Relaxed structures: Cmc21 K2Se3(110) on P-3m1 AgScSe2(10-10)

1 cell of K2Se3(110) on 2 of AgScSe2(10-10), with [1-10] along [0001]; the film is strained by +2.5% and +2.5% in the plane and −1.5% along its normal. The learned potential PET-MAD placed the film on the substrate, for up to three pairs of terminations. DFT then relaxed up to 6 Å on each side of the interface, with the rest of the substrate held and the rest of the film rigid, and the same atoms of each slab alone.

The interface (14 Ag, 16 K, 14 Sc and 52 Se atoms), relaxed in r2SCAN+rVV10:
96
Lattice="0 6.591 0 -7.7702 0 0 0 0 60.48" pbc="T T F"
Se -5.827 1.601 6.511
Se -1.942 1.601 6.511
Sc -3.886 2.927 7.694
Sc -0.001 2.927 7.694
Ag -3.889 6.527 7.751
Ag -0.004 6.527 7.751
Se -5.829 4.685 8.606
Se -1.944 4.685 8.606
Se -3.885 1.694 9.99
Se 0 1.694 9.99
Ag -5.83 6.482 10.929
Ag -1.945 6.482 10.929
Sc -5.828 3.292 10.99
Sc -1.943 3.292 10.99
Se -3.885 4.833 12.103
Se 0 4.833 12.103
Se -5.828 1.758 13.224
Se -1.942 1.758 13.224
Ag -3.885 0 14.346
Ag 0 0 14.346
Sc -3.885 3.295 14.346
Sc 0 3.295 14.346
Se -5.828 4.833 15.467
Se -1.942 4.833 15.467
Se -3.885 1.758 16.589
Se 0 1.758 16.589
Ag -5.828 0 17.71
Ag -1.942 0 17.71
Sc -5.828 3.295 17.71
Sc -1.942 3.295 17.71
Se -3.885 4.833 18.832
Se 0 4.833 18.832
Se -5.828 1.758 19.953
Se -1.942 1.758 19.953
Ag -3.885 0 21.075
Ag 0 0 21.075
Sc -3.885 3.295 21.075
Sc 0 3.295 21.075
Se -5.828 4.833 22.196
Se -1.942 4.833 22.196
Se -3.885 1.758 23.318
Se 0 1.758 23.318
Sc -5.839 3.299 24.412
Sc -1.924 3.307 24.419
Ag -5.876 0.067 24.49
Ag -1.897 0.073 24.535
Se -3.894 4.9 25.418
Se -7.76 4.853 25.527
Se -5.797 1.817 26.754
Se -1.953 1.831 26.774
Sc -3.88 3.545 27.618
Ag -3.905 0.043 27.716
Sc -7.757 3.459 27.835
Ag -7.662 0.014 27.936
Se -2.031 4.931 28.829
Se -5.767 4.807 28.991
Se -0.317 1.793 30.062
K -0.155 5.347 31.287
Se -6.217 1.977 31.547
K -2.44 2.29 32.473
Se -3.158 5.645 32.708
Se -6.959 0.965 33.587
K -5.865 4.147 33.938
Se -1.71 5.009 34.478
K -4.231 0.229 35.688
Se -3.045 3.413 35.667
K -0.378 1.699 36.736
Se -6.938 5.039 36.816
Se -5.57 3.445 37.974
K -2.082 4.413 38.647
Se -3.049 1.204 38.726
Se -6.966 2.747 39.783
K -5.962 6.098 39.846
Se -1.656 0.453 40.526
Se -3.063 5.49 41.681
K -4.263 2.227 41.761
K -0.378 3.658 42.783
Se -6.938 0.407 42.863
Se -5.57 5.404 44.021
K -2.082 6.372 44.694
Se -3.049 3.164 44.772
Se -6.966 4.706 45.83
K -5.962 1.466 45.892
Se -1.656 2.412 46.573
Se -3.063 0.858 47.728
K -4.263 4.186 47.807
K -0.378 5.618 48.829
Se -6.938 2.366 48.91
Se -5.581 0.776 50.103
K -2.1 1.74 50.769
Se -3.053 5.097 50.771
Se -6.964 0.15 51.949
K -6.118 3.505 51.905
Se -1.887 4.31 52.7
K -4.106 6.459 53.714
Se -3.52 3.131 53.943

The strained slab of Cmc21 K2Se3(110) alone (16 K and 24 Se atoms), relaxed in r2SCAN+rVV10:
40
Lattice="0 6.591 0 -7.7702 0 0 0 0 38.4" pbc="T T F"
Se -7.333 2.749 7.574
K -0.211 6.002 7.769
Se -5.74 1.489 8.782
Se -3.069 5.713 9.539
K -2.201 2.356 9.558
Se -6.927 0.75 10.711
K -5.971 4.093 10.684
Se -1.666 5.055 11.362
Se -3.065 3.497 12.538
K -4.238 0.183 12.642
K -0.38 1.641 13.659
Se -6.94 4.981 13.74
Se -5.573 3.387 14.898
Se -3.051 1.146 15.649
K -2.085 4.355 15.571
Se -6.968 2.689 16.707
K -5.964 6.04 16.769
Se -1.659 0.395 17.449
Se -3.065 5.432 18.604
K -4.265 2.169 18.684
K -0.38 3.6 19.706
Se -6.94 0.349 19.786
Se -5.573 5.346 20.944
K -2.085 6.314 21.617
Se -3.051 3.106 21.696
K -5.964 1.408 22.816
Se -6.968 4.648 22.753
Se -1.659 2.354 23.496
Se -3.065 0.8 24.651
K -4.265 4.128 24.731
Se -6.94 2.308 25.833
K -0.38 5.56 25.753
Se -5.583 0.718 27.026
K -2.103 1.682 27.692
Se -3.056 5.039 27.694
K -6.121 3.447 28.828
Se -6.967 0.092 28.873
Se -1.89 4.252 29.624
K -4.109 6.401 30.637
Se -3.523 3.073 30.866
